Relaxed structures from a DFT study of Ru on Ga's site in GaN (P63mc)

They can include metastable forms and reference structures, such as a clean host or a free molecule. Learned potentials proposed many of the starting structures, and made any amorphous part.

A periodic cell (Ga77N78Ru, net moment 1 μB), relaxed in HSE06:
156
Lattice="11.1438 -2.7574 5.1846 -1.592 -8.2721 10.3692 6.3679 -5.5148 -10.3692" pbc="T T T"
N 7.959 -6.433 -8.416
Ga 6.36 -7.345 -7.773
N 6.364 -7.352 -5.823
N 9.55 -7.353 -5.823
N 12.734 -7.345 -5.826
N 4.779 -4.593 -5.821
Ga 6.36 -9.197 -5.205
Ga 4.776 -6.431 -5.181
Ga 7.957 -6.437 -5.185
Ga 11.141 -6.432 -5.185
N 6.361 -9.194 -3.242
N 9.542 -9.189 -3.23
N 12.71 -9.155 -3.23
N 15.918 -9.182 -3.232
N 4.776 -6.432 -3.228
N 7.954 -6.439 -3.231
N 11.132 -6.428 -3.231
N 3.184 -3.677 -3.228
N 6.369 -3.674 -3.228
Ga 4.773 -10.112 -2.6
Ga 7.953 -10.109 -2.596
Ga 11.136 -10.101 -2.592
Ga 14.306 -10.051 -2.579
Ga 6.365 -7.359 -2.596
Ga 9.547 -7.352 -2.591
Ga 12.725 -7.332 -2.589
Ga 15.926 -7.349 -2.591
Ga 4.777 -4.594 -2.591
Ga 7.954 -4.605 -2.59
N 6.367 -12.868 -0.64
N 4.778 -10.111 -0.644
N 7.959 -10.109 -0.639
N 11.14 -10.107 -0.636
N 14.322 -10.093 -0.631
N 3.189 -7.355 -0.641
N 6.37 -7.355 -0.639
N 9.551 -7.352 -0.635
N 12.733 -7.344 -0.633
N 4.778 -4.595 -0.638
N 7.959 -4.599 -0.635
N 11.145 -4.597 -0.635
N 3.184 -1.84 -0.636
Ga 4.776 -11.947 -0.002
Ga 7.957 -11.948 -0.002
Ga 11.138 -11.946 0
Ga 14.324 -11.94 -0.016
Ga 3.188 -9.194 -0.002
Ga 6.367 -9.192 -0.002
Ga 9.549 -9.189 0.004
Ga 12.73 -9.184 0.003
Ga 4.778 -6.435 -0.003
Ga 7.96 -6.436 0.005
Ga 11.139 -6.433 0.008
Ga 14.33 -6.435 0.003
Ga 3.186 -3.678 0.001
Ga 6.368 -3.675 -0.002
Ga 9.552 -3.68 0
Ga 1.592 -0.918 0
N 14.327 -11.948 1.945
N 9.549 -14.706 1.954
N 11.142 -11.951 1.952
N 4.78 -11.946 1.953
N 7.96 -11.949 1.953
N 3.193 -9.196 1.953
N 6.371 -9.191 1.953
N 9.552 -9.189 1.963
N 12.736 -9.19 1.955
N 1.604 -6.446 1.953
N 4.781 -6.433 1.952
N 7.963 -6.434 1.964
N 11.138 -6.437 1.968
N 3.186 -3.679 1.955
N 6.367 -3.673 1.951
N 9.553 -3.676 1.952
Ga 6.369 -12.868 2.592
Ga 9.551 -12.868 2.592
Ga 12.738 -12.867 2.587
Ga 4.783 -10.11 2.594
Ga 7.959 -10.113 2.591
Ga 11.148 -10.114 2.588
Ga 14.329 -10.111 2.589
Ga 3.195 -7.358 2.592
Ga 6.368 -7.353 2.591
Ga 9.548 -7.355 2.613
Ga 12.738 -7.355 2.592
Ga 1.599 -4.611 2.597
Ga 4.779 -4.595 2.592
Ga 7.959 -4.588 2.587
Ga 11.143 -4.594 2.592
Ga 3.182 -1.84 2.591
Ga 6.367 -1.835 2.59
N 14.33 -15.622 4.542
N 6.367 -12.871 4.546
N 9.553 -12.866 4.546
N 12.743 -12.871 4.541
N 1.599 -10.114 4.549
N 4.782 -10.108 4.55
N 7.957 -10.117 4.545
N 11.159 -10.122 4.536
N 3.185 -7.354 4.546
N 6.361 -7.351 4.544
N 12.741 -7.358 4.545
N 1.592 -4.6 4.547
N 4.775 -4.593 4.547
N 7.956 -4.576 4.536
N 11.142 -4.592 4.545
N 9.543 -7.358 4.595
Ga 12.738 -14.707 5.183
Ga 7.958 -11.955 5.185
Ga 11.151 -11.959 5.185
Ga 4.779 -11.948 5.186
Ga 3.188 -9.192 5.186
Ga 6.374 -9.187 5.187
Ga 9.563 -9.23 5.18
Ga 12.741 -9.197 5.184
Ga 1.593 -6.437 5.188
Ga 4.77 -6.43 5.185
Ga 7.932 -6.404 5.18
Ga 11.157 -6.428 5.174
Ga 3.18 -3.676 5.185
Ga 6.362 -3.665 5.187
Ga 9.55 -3.672 5.184
N 12.741 -14.714 7.138
N 7.952 -11.967 7.138
N 11.165 -11.987 7.138
N 9.6 -9.331 7.125
N 3.186 -9.191 7.141
N 6.382 -9.18 7.143
N 1.585 -6.434 7.14
N 4.752 -6.426 7.138
N 11.176 -6.42 7.129
N 7.859 -6.321 7.124
Ru 9.506 -7.378 7.673
Ga 9.554 -12.869 7.778
Ga 12.752 -12.884 7.779
Ga 11.185 -10.157 7.79
Ga 1.594 -10.112 7.779
Ga 4.782 -10.106 7.777
Ga 7.959 -10.138 7.783
Ga -0.005 -7.354 7.774
Ga 3.173 -7.352 7.779
Ga 6.339 -7.335 7.783
N 4.777 -10.108 9.73
N 7.957 -10.116 9.731
N 11.154 -10.124 9.738
N 3.18 -7.353 9.732
N 9.538 -7.36 9.71
N 6.36 -7.35 9.732
Ga 11.148 -11.958 10.374
Ga 3.184 -9.191 10.369
Ga 6.369 -9.189 10.367
Ga 9.556 -9.198 10.353
N 11.145 -11.953 12.327
N 6.367 -9.191 12.32
N 9.55 -9.192 12.314
Ga 7.96 -10.108 12.957

A periodic cell (Ga77N78Ru, charge +1), relaxed in HSE06:
156
Lattice="11.1438 -2.7574 5.1846 -1.592 -8.2721 10.3692 6.3679 -5.5148 -10.3692" pbc="T T T"
N 7.959 -6.436 -8.416
Ga 6.371 -7.358 -7.777
N 6.368 -7.353 -5.824
N 9.552 -7.353 -5.823
N 12.732 -7.355 -5.823
N 4.78 -4.598 -5.821
Ga 6.369 -9.191 -5.185
Ga 4.778 -6.441 -5.181
Ga 7.96 -6.435 -5.185
Ga 11.139 -6.436 -5.187
N 6.369 -9.191 -3.231
N 9.553 -9.193 -3.231
N 12.736 -9.192 -3.232
N 15.917 -9.193 -3.233
N 4.776 -6.432 -3.23
N 7.959 -6.433 -3.231
N 11.141 -6.435 -3.23
N 3.184 -3.672 -3.239
N 6.368 -3.675 -3.229
Ga 4.781 -10.112 -2.598
Ga 7.96 -10.11 -2.592
Ga 11.14 -10.115 -2.59
Ga 14.327 -10.114 -2.589
Ga 6.368 -7.353 -2.593
Ga 9.543 -7.358 -2.591
Ga 12.703 -7.376 -2.576
Ga 15.952 -7.377 -2.577
Ga 4.776 -4.594 -2.593
Ga 7.955 -4.597 -2.59
N 6.369 -12.869 -0.639
N 4.781 -10.113 -0.638
N 7.961 -10.111 -0.638
N 11.144 -10.111 -0.637
N 14.328 -10.11 -0.636
N 6.368 -7.353 -0.638
N 9.552 -7.353 -0.639
N 12.732 -7.355 -0.635
N 3.185 -7.348 -0.638
N 4.775 -4.594 -0.64
N 7.96 -4.596 -0.638
N 11.14 -4.597 -0.635
N 3.184 -1.838 -0.64
Ga 4.781 -11.952 -0.003
Ga 11.143 -11.95 0.001
Ga 7.961 -11.949 -0.003
Ga 14.327 -11.949 0.002
Ga 3.199 -9.184 -0.04
Ga 6.374 -9.189 -0.004
Ga 9.552 -9.191 -0.001
Ga 12.735 -9.198 0.003
Ga 14.328 -6.453 0
Ga 4.781 -6.43 -0.005
Ga 7.96 -6.434 0
Ga 11.138 -6.437 0.008
Ga 3.185 -3.675 -0.001
Ga 6.367 -3.676 -0.002
Ga 9.544 -3.675 0.004
Ga 1.593 -0.921 -0.001
N 9.55 -14.707 1.954
N 4.777 -11.951 1.954
N 7.959 -11.948 1.953
N 11.143 -11.948 1.96
N 14.328 -11.949 1.961
N 3.195 -9.187 1.951
N 6.368 -9.189 1.952
N 9.551 -9.189 1.954
N 12.736 -9.19 1.955
N 1.591 -6.433 1.955
N 4.778 -6.436 1.952
N 7.959 -6.434 1.954
N 11.143 -6.434 1.956
N 3.184 -3.678 1.953
N 6.368 -3.678 1.953
N 9.552 -3.678 1.956
Ga 6.376 -12.874 2.592
Ga 9.549 -12.87 2.586
Ga 12.736 -12.868 2.585
Ga 4.813 -10.127 2.608
Ga 7.965 -10.111 2.591
Ga 11.143 -10.105 2.586
Ga 14.329 -10.106 2.587
Ga 6.372 -7.351 2.595
Ga 9.55 -7.352 2.593
Ga 12.735 -7.351 2.592
Ga 3.189 -7.314 2.608
Ga 1.592 -4.587 2.593
Ga 4.777 -4.591 2.592
Ga 7.96 -4.596 2.592
Ga 11.144 -4.597 2.592
Ga 3.184 -1.84 2.592
Ga 6.364 -1.841 2.586
N 14.332 -15.628 4.547
N 6.367 -12.868 4.546
N 9.547 -12.869 4.546
N 1.592 -10.11 4.511
N 4.78 -10.112 4.549
N 7.96 -10.11 4.546
N 11.143 -10.105 4.546
N 6.368 -7.353 4.547
N 9.552 -7.351 4.547
N 12.737 -7.352 4.545
N 3.185 -7.349 4.549
N 1.592 -4.596 4.546
N 4.776 -4.596 4.546
N 7.96 -4.595 4.547
N 11.146 -4.596 4.545
N 12.736 -12.867 4.563
Ga 12.736 -14.722 5.145
Ga 11.13 -11.94 5.145
Ga 4.78 -11.951 5.192
Ga 7.955 -11.947 5.181
Ga 3.201 -9.181 5.185
Ga 6.374 -9.188 5.189
Ga 9.548 -9.186 5.181
Ga 12.736 -9.186 5.181
Ga 1.592 -6.428 5.193
Ga 4.782 -6.43 5.189
Ga 7.96 -6.433 5.185
Ga 11.144 -6.434 5.182
Ga 3.184 -3.677 5.184
Ga 6.367 -3.682 5.181
Ga 9.554 -3.683 5.18
N 12.735 -14.715 7.137
N 7.96 -11.946 7.137
N 11.134 -11.943 7.136
N 3.181 -9.193 7.131
N 6.367 -9.191 7.141
N 9.548 -9.192 7.138
N 1.593 -6.434 7.141
N 4.776 -6.435 7.14
N 7.957 -6.434 7.139
N 11.142 -6.436 7.137
Ru 12.736 -12.866 7.709
Ga 9.515 -12.884 7.793
Ga 1.593 -10.11 7.779
Ga 4.776 -10.11 7.778
Ga 7.955 -10.108 7.782
Ga 11.138 -10.07 7.793
Ga 0.002 -7.353 7.776
Ga 3.184 -7.353 7.778
Ga 6.368 -7.353 7.781
Ga 9.549 -7.347 7.778
N 4.775 -10.109 9.731
N 7.959 -10.11 9.734
N 11.144 -10.106 9.734
N 3.185 -7.354 9.731
N 6.368 -7.353 9.736
N 9.552 -7.352 9.732
Ga 11.127 -11.939 10.369
Ga 3.183 -9.192 10.369
Ga 6.366 -9.191 10.37
Ga 9.546 -9.187 10.373
N 11.147 -11.951 12.315
N 6.368 -9.192 12.329
N 9.553 -9.193 12.325
Ga 7.963 -10.113 12.957

A periodic cell (Ga77N78Ru, charge +2, net moment 1 μB), relaxed in HSE06:
156
Lattice="11.1438 -2.7574 5.1846 -1.592 -8.2721 10.3692 6.3679 -5.5148 -10.3692" pbc="T T T"
N 7.958 -6.436 -8.41
Ga 6.368 -7.363 -7.762
N 6.37 -7.352 -5.817
N 9.555 -7.352 -5.823
N 12.746 -7.357 -5.828
N 4.782 -4.592 -5.839
Ga 6.374 -9.191 -5.192
Ga 4.777 -6.435 -5.185
Ga 7.962 -6.435 -5.185
Ga 11.139 -6.433 -5.183
N 6.37 -9.19 -3.222
N 9.552 -9.19 -3.231
N 12.737 -9.191 -3.23
N 15.921 -9.194 -3.224
N 4.776 -6.431 -3.234
N 7.96 -6.431 -3.234
N 11.144 -6.433 -3.233
N 3.185 -3.678 -3.233
N 6.367 -3.677 -3.236
Ga 4.775 -10.097 -2.671
Ga 7.97 -10.107 -2.6
Ga 11.143 -10.111 -2.594
Ga 14.317 -10.118 -2.585
Ga 9.551 -7.351 -2.595
Ga 12.722 -7.359 -2.587
Ga 15.878 -7.37 -2.588
Ga 6.369 -7.341 -2.6
Ga 4.777 -4.593 -2.594
Ga 7.959 -4.594 -2.594
N 6.32 -12.864 -0.637
N 4.777 -10.135 -0.602
N 7.964 -10.112 -0.641
N 11.145 -10.112 -0.64
N 14.328 -10.108 -0.635
N 3.189 -7.355 -0.641
N 6.364 -7.355 -0.643
N 9.551 -7.352 -0.641
N 12.737 -7.353 -0.639
N 4.777 -4.596 -0.641
N 7.957 -4.596 -0.64
N 11.143 -4.597 -0.638
N 3.182 -1.832 -0.642
Ru 4.772 -11.931 -0.059
Ga 8.011 -11.92 0.019
Ga 11.146 -11.946 -0.004
Ga 14.322 -11.945 -0.01
Ga 6.431 -9.154 0.023
Ga 9.569 -9.182 0
Ga 12.735 -9.19 0.001
Ga 4.777 -6.427 0.004
Ga 7.966 -6.427 -0.001
Ga 11.144 -6.435 -0.001
Ga 14.325 -6.434 0.001
Ga 3.187 -3.683 0
Ga 6.367 -3.677 -0.002
Ga 9.55 -3.682 -0.011
Ga 1.592 -0.983 0.026
N 4.776 -11.949 1.869
N 7.963 -11.946 1.95
N 9.551 -14.706 1.954
N 11.142 -11.948 1.951
N 14.324 -11.947 1.961
N 3.178 -9.189 1.955
N 6.374 -9.188 1.955
N 9.551 -9.191 1.952
N 12.734 -9.191 1.954
N 1.591 -6.434 1.954
N 4.776 -6.435 1.954
N 7.961 -6.434 1.952
N 11.143 -6.434 1.953
N 3.183 -3.677 1.952
N 6.368 -3.678 1.953
N 9.552 -3.679 1.957
Ga 6.408 -12.885 2.596
Ga 9.562 -12.873 2.596
Ga 12.727 -12.864 2.584
Ga 4.776 -10.054 2.601
Ga 7.971 -10.105 2.606
Ga 11.144 -10.107 2.592
Ga 14.327 -10.098 2.586
Ga 9.553 -7.353 2.593
Ga 12.736 -7.353 2.589
Ga 3.182 -7.336 2.598
Ga 6.371 -7.337 2.599
Ga 1.593 -4.595 2.592
Ga 4.776 -4.594 2.592
Ga 7.955 -4.598 2.587
Ga 11.144 -4.604 2.588
Ga 3.193 -1.847 2.598
Ga 6.363 -1.844 2.584
N 14.373 -15.623 4.549
N 6.362 -12.864 4.53
N 9.549 -12.869 4.545
N 12.732 -12.869 4.543
N 1.592 -10.112 4.548
N 4.777 -10.117 4.53
N 7.961 -10.111 4.549
N 11.145 -10.109 4.546
N 3.187 -7.354 4.547
N 6.368 -7.353 4.547
N 9.551 -7.354 4.547
N 12.739 -7.353 4.544
N 1.595 -4.594 4.548
N 4.779 -4.594 4.545
N 7.963 -4.59 4.545
N 11.144 -4.601 4.548
Ga 12.682 -14.678 5.204
Ga 4.776 -11.95 5.188
Ga 7.959 -11.947 5.187
Ga 11.126 -11.939 5.187
Ga 14.265 -11.911 5.207
Ga 3.181 -9.191 5.184
Ga 6.372 -9.19 5.186
Ga 9.552 -9.19 5.189
Ga 12.731 -9.185 5.185
Ga 11.144 -6.453 5.188
Ga 1.597 -6.432 5.175
Ga 4.777 -6.432 5.186
Ga 7.959 -6.441 5.187
Ga 3.188 -3.677 5.184
Ga 6.364 -3.682 5.189
Ga 9.552 -3.741 5.212
N 12.731 -14.703 7.135
N 7.958 -11.95 7.136
N 11.143 -11.949 7.139
N 3.185 -9.194 7.134
N 6.365 -9.193 7.136
N 9.551 -9.192 7.144
N 1.595 -6.432 7.14
N 4.775 -6.434 7.139
N 7.96 -6.434 7.14
N 11.143 -6.433 7.141
Ga 0.011 -7.357 7.707
Ga 9.548 -12.868 7.776
Ga 12.725 -12.863 7.789
Ga 1.598 -10.116 7.769
Ga 4.776 -10.112 7.775
Ga 7.957 -10.112 7.773
Ga 11.143 -10.109 7.776
Ga 3.191 -7.357 7.767
Ga 6.366 -7.354 7.772
Ga 9.55 -7.353 7.777
N 4.772 -10.11 9.729
N 7.956 -10.112 9.735
N 11.146 -10.112 9.737
N 3.172 -7.357 9.725
N 6.364 -7.353 9.731
N 9.551 -7.349 9.738
Ga 9.55 -9.192 10.342
Ga 11.141 -11.954 10.361
Ga 3.186 -9.196 10.371
Ga 6.361 -9.19 10.357
N 11.143 -11.952 12.327
N 6.364 -9.189 12.324
N 9.551 -9.188 12.328
Ga 7.948 -10.115 12.89

A periodic cell (Ga77N78Ru, charge -1, net moment 4 μB), relaxed in HSE06:
156
Lattice="11.1438 -2.7574 5.1846 -1.592 -8.2721 10.3692 6.3679 -5.5148 -10.3692" pbc="T T T"
N 7.966 -6.441 -8.409
Ga 6.366 -7.344 -7.781
N 9.541 -7.359 -5.821
N 12.696 -7.352 -5.823
N 6.363 -7.349 -5.825
N 4.757 -4.607 -5.79
Ga 6.373 -9.187 -5.194
Ga 4.77 -6.439 -5.173
Ga 7.956 -6.441 -5.173
Ga 11.126 -6.434 -5.184
N 6.382 -9.186 -3.251
N 9.554 -9.192 -3.23
N 12.734 -9.191 -3.232
N 15.915 -9.193 -3.233
N 4.775 -6.442 -3.22
N 7.96 -6.438 -3.221
N 11.139 -6.434 -3.228
N 3.181 -3.678 -3.221
N 6.366 -3.679 -3.234
Ga 4.777 -10.091 -2.608
Ga 7.958 -10.113 -2.593
Ga 11.145 -10.111 -2.593
Ga 14.328 -10.109 -2.597
Ga 6.369 -7.36 -2.582
Ga 9.551 -7.355 -2.587
Ga 12.735 -7.352 -2.593
Ga 15.919 -7.358 -2.571
Ga 4.777 -4.599 -2.594
Ga 7.957 -4.595 -2.597
N 6.526 -12.957 -0.686
N 4.762 -9.937 -0.712
N 7.964 -10.109 -0.639
N 11.147 -10.107 -0.637
N 14.325 -10.109 -0.643
N 9.555 -7.352 -0.634
N 12.733 -7.352 -0.636
N 3.162 -7.322 -0.634
N 6.385 -7.334 -0.633
N 4.784 -4.604 -0.638
N 7.964 -4.59 -0.643
N 11.148 -4.598 -0.644
N 3.203 -1.87 -0.632
Ga 7.98 -11.957 0
Ru 4.771 -11.948 0.033
Ga 11.161 -11.947 0.003
Ga 14.329 -11.947 -0.009
Ga 3.179 -9.174 -0.002
Ga 6.361 -9.188 -0.005
Ga 9.55 -9.193 0
Ga 12.737 -9.189 0.001
Ga 4.777 -6.442 -0.004
Ga 7.965 -6.425 0.001
Ga 11.144 -6.433 0.002
Ga 14.323 -6.434 0.011
Ga 3.192 -3.691 0
Ga 6.371 -3.677 -0.002
Ga 1.607 -0.931 -0.001
N 14.316 -11.941 1.934
N 9.552 -3.689 1.933
N 9.55 -14.707 1.953
N 7.969 -11.952 1.962
N 11.147 -11.945 1.957
N 3.185 -9.189 1.958
N 6.368 -9.19 1.956
N 9.549 -9.192 1.956
N 12.733 -9.188 1.955
N 1.588 -6.432 1.956
N 4.776 -6.436 1.954
N 7.96 -6.433 1.956
N 11.142 -6.435 1.956
N 3.188 -3.683 1.955
N 6.37 -3.677 1.954
N 4.787 -11.957 2.168
Ga 6.384 -12.878 2.626
Ga 9.556 -12.868 2.593
Ga 12.74 -12.869 2.591
Ga 4.78 -10.11 2.614
Ga 7.954 -10.115 2.591
Ga 11.142 -10.109 2.593
Ga 14.323 -10.114 2.6
Ga 3.183 -7.355 2.59
Ga 6.369 -7.356 2.591
Ga 9.55 -7.353 2.592
Ga 12.733 -7.352 2.597
Ga 1.592 -4.593 2.589
Ga 4.78 -4.599 2.592
Ga 7.964 -4.594 2.596
Ga 11.143 -4.591 2.59
Ga 3.185 -1.843 2.592
Ga 6.368 -1.835 2.594
N 14.168 -15.696 4.47
N 12.728 -12.863 4.545
N 1.594 -10.112 4.547
N 11.137 -10.108 4.548
N 3.182 -7.351 4.545
N 6.364 -7.358 4.547
N 9.55 -7.355 4.547
N 1.594 -4.594 4.539
N 4.774 -4.599 4.546
N 7.946 -4.618 4.547
N 11.141 -4.594 4.544
N 6.385 -12.879 4.585
N 9.551 -12.866 4.551
N 4.772 -10.093 4.58
N 7.956 -10.11 4.55
N 12.728 -7.345 4.55
Ga 12.714 -14.711 5.181
Ga 4.773 -11.951 5.166
Ga 7.964 -11.947 5.195
Ga 11.144 -11.949 5.183
Ga 3.179 -9.187 5.195
Ga 6.366 -9.191 5.194
Ga 9.547 -9.191 5.183
Ga 12.724 -9.18 5.187
Ga 1.593 -6.431 5.18
Ga 4.775 -6.436 5.183
Ga 7.954 -6.44 5.183
Ga 11.138 -6.424 5.183
Ga 3.184 -3.679 5.185
Ga 6.368 -3.675 5.179
Ga 9.54 -3.669 5.176
N 12.732 -14.71 7.143
N 7.964 -11.946 7.148
N 11.146 -11.949 7.139
N 3.178 -9.188 7.148
N 6.37 -9.191 7.147
N 9.552 -9.191 7.138
N 1.601 -6.429 7.125
N 4.777 -6.434 7.136
N 7.96 -6.436 7.138
N 11.143 -6.431 7.138
Ga 9.555 -12.869 7.776
Ga 12.743 -12.872 7.775
Ga 1.587 -10.11 7.788
Ga 4.772 -10.114 7.772
Ga 7.962 -10.108 7.781
Ga 11.144 -10.111 7.776
Ga 0.012 -7.359 7.781
Ga 6.367 -7.352 7.775
Ga 9.553 -7.352 7.775
Ga 3.183 -7.349 7.785
N 4.778 -10.114 9.726
N 7.964 -10.107 9.731
N 11.145 -10.111 9.728
N 3.224 -7.352 9.735
N 6.377 -7.351 9.722
N 9.556 -7.352 9.727
Ga 11.146 -11.951 10.366
Ga 7.964 -11.95 10.36
Ga 3.185 -9.192 10.365
Ga 6.365 -9.189 10.359
Ga 9.556 -9.19 10.375
N 11.143 -11.958 12.31
N 6.354 -9.183 12.301
N 9.553 -9.191 12.324
Ga 7.942 -10.118 12.944

A periodic cell (Ga77N78Ru, charge +1), relaxed in HSE06:
156
Lattice="11.1438 -2.7574 5.1846 -1.592 -8.2721 10.3692 6.3679 -5.5148 -10.3692" pbc="T T T"
N 7.96 -6.438 -8.415
Ga 6.368 -7.358 -7.772
N 6.369 -7.352 -5.823
N 9.552 -7.353 -5.824
N 12.736 -7.355 -5.827
N 4.78 -4.594 -5.833
Ga 6.372 -9.19 -5.192
Ga 4.776 -6.434 -5.188
Ga 7.96 -6.434 -5.187
Ga 11.138 -6.433 -5.184
N 6.372 -9.189 -3.232
N 9.552 -9.191 -3.232
N 12.736 -9.191 -3.232
N 15.919 -9.195 -3.23
N 4.776 -6.433 -3.234
N 7.96 -6.432 -3.234
N 11.143 -6.434 -3.233
N 3.185 -3.679 -3.234
N 6.368 -3.677 -3.235
Ga 4.776 -10.095 -2.634
Ga 7.965 -10.108 -2.597
Ga 11.144 -10.111 -2.594
Ga 14.321 -10.114 -2.59
Ga 9.551 -7.352 -2.595
Ga 12.728 -7.356 -2.589
Ga 15.902 -7.363 -2.594
Ga 6.37 -7.347 -2.6
Ga 4.777 -4.595 -2.596
Ga 7.96 -4.595 -2.595
N 6.378 -12.873 -0.643
N 4.776 -10.102 -0.642
N 7.962 -10.109 -0.639
N 11.145 -10.111 -0.64
N 14.328 -10.109 -0.639
N 3.186 -7.351 -0.642
N 6.367 -7.353 -0.643
N 9.552 -7.352 -0.641
N 12.736 -7.353 -0.639
N 4.778 -4.596 -0.642
N 7.958 -4.596 -0.641
N 11.144 -4.596 -0.64
N 3.187 -1.838 -0.643
Ru 4.776 -11.951 -0.069
Ga 7.997 -11.932 0.014
Ga 11.148 -11.947 -0.002
Ga 14.325 -11.946 -0.008
Ga 6.4 -9.168 0.013
Ga 9.561 -9.186 -0.001
Ga 12.736 -9.191 -0.001
Ga 4.777 -6.43 0
Ga 7.963 -6.431 -0.002
Ga 11.144 -6.434 -0.002
Ga 14.327 -6.435 -0.003
Ga 3.187 -3.682 -0.002
Ga 6.368 -3.677 -0.003
Ga 9.551 -3.681 -0.009
Ga 1.597 -0.959 0.013
N 4.776 -11.949 1.917
N 9.55 -14.706 1.952
N 7.963 -11.947 1.955
N 11.143 -11.948 1.952
N 14.324 -11.946 1.952
N 3.18 -9.189 1.955
N 6.371 -9.19 1.955
N 9.552 -9.191 1.952
N 12.734 -9.191 1.953
N 1.591 -6.434 1.953
N 4.776 -6.435 1.952
N 7.96 -6.435 1.951
N 11.143 -6.434 1.953
N 3.184 -3.677 1.951
N 6.368 -3.677 1.952
N 9.551 -3.681 1.952
Ga 6.385 -12.877 2.59
Ga 9.558 -12.87 2.595
Ga 12.732 -12.865 2.588
Ga 4.776 -10.091 2.59
Ga 7.965 -10.107 2.599
Ga 11.144 -10.109 2.591
Ga 14.326 -10.104 2.586
Ga 9.552 -7.353 2.591
Ga 12.736 -7.353 2.589
Ga 3.183 -7.346 2.594
Ga 6.369 -7.347 2.595
Ga 1.593 -4.595 2.59
Ga 4.776 -4.596 2.59
Ga 7.956 -4.599 2.586
Ga 11.144 -4.6 2.588
Ga 3.189 -1.844 2.594
Ga 6.363 -1.841 2.587
N 14.317 -15.63 4.542
N 6.365 -12.865 4.536
N 9.551 -12.868 4.546
N 12.734 -12.866 4.546
N 1.593 -10.111 4.547
N 4.777 -10.114 4.536
N 7.961 -10.11 4.548
N 11.144 -10.108 4.546
N 3.186 -7.354 4.545
N 6.368 -7.353 4.546
N 9.551 -7.353 4.545
N 12.737 -7.352 4.544
N 1.594 -4.595 4.544
N 4.777 -4.595 4.544
N 7.958 -4.595 4.543
N 11.144 -4.596 4.546
Ga 12.698 -14.689 5.199
Ga 4.776 -11.949 5.185
Ga 7.959 -11.947 5.184
Ga 11.135 -11.942 5.186
Ga 14.296 -11.925 5.198
Ga 3.184 -9.192 5.181
Ga 6.369 -9.192 5.184
Ga 9.552 -9.19 5.186
Ga 12.733 -9.187 5.184
Ga 1.596 -6.432 5.177
Ga 4.777 -6.433 5.183
Ga 7.959 -6.439 5.185
Ga 11.144 -6.443 5.184
Ga 3.185 -3.677 5.183
Ga 6.364 -3.679 5.185
Ga 9.547 -3.716 5.198
N 12.731 -14.704 7.14
N 7.959 -11.949 7.137
N 11.143 -11.948 7.139
N 3.185 -9.192 7.135
N 6.367 -9.193 7.137
N 9.551 -9.191 7.141
N 1.597 -6.432 7.136
N 4.777 -6.433 7.137
N 7.96 -6.435 7.138
N 11.143 -6.434 7.138
Ga 0.014 -7.361 7.735
Ga 9.55 -12.868 7.774
Ga 12.731 -12.865 7.783
Ga 1.597 -10.115 7.769
Ga 4.777 -10.112 7.774
Ga 7.959 -10.111 7.774
Ga 11.143 -10.109 7.777
Ga 3.19 -7.355 7.77
Ga 6.367 -7.354 7.772
Ga 9.551 -7.354 7.777
N 4.775 -10.111 9.728
N 7.959 -10.111 9.734
N 11.145 -10.11 9.735
N 3.184 -7.355 9.727
N 6.367 -7.353 9.728
N 9.552 -7.352 9.735
Ga 11.143 -11.953 10.362
Ga 3.187 -9.194 10.369
Ga 6.364 -9.19 10.36
Ga 9.552 -9.192 10.359
N 11.144 -11.954 12.321
N 6.363 -9.189 12.321
N 9.552 -9.192 12.337
Ga 7.946 -10.118 12.92
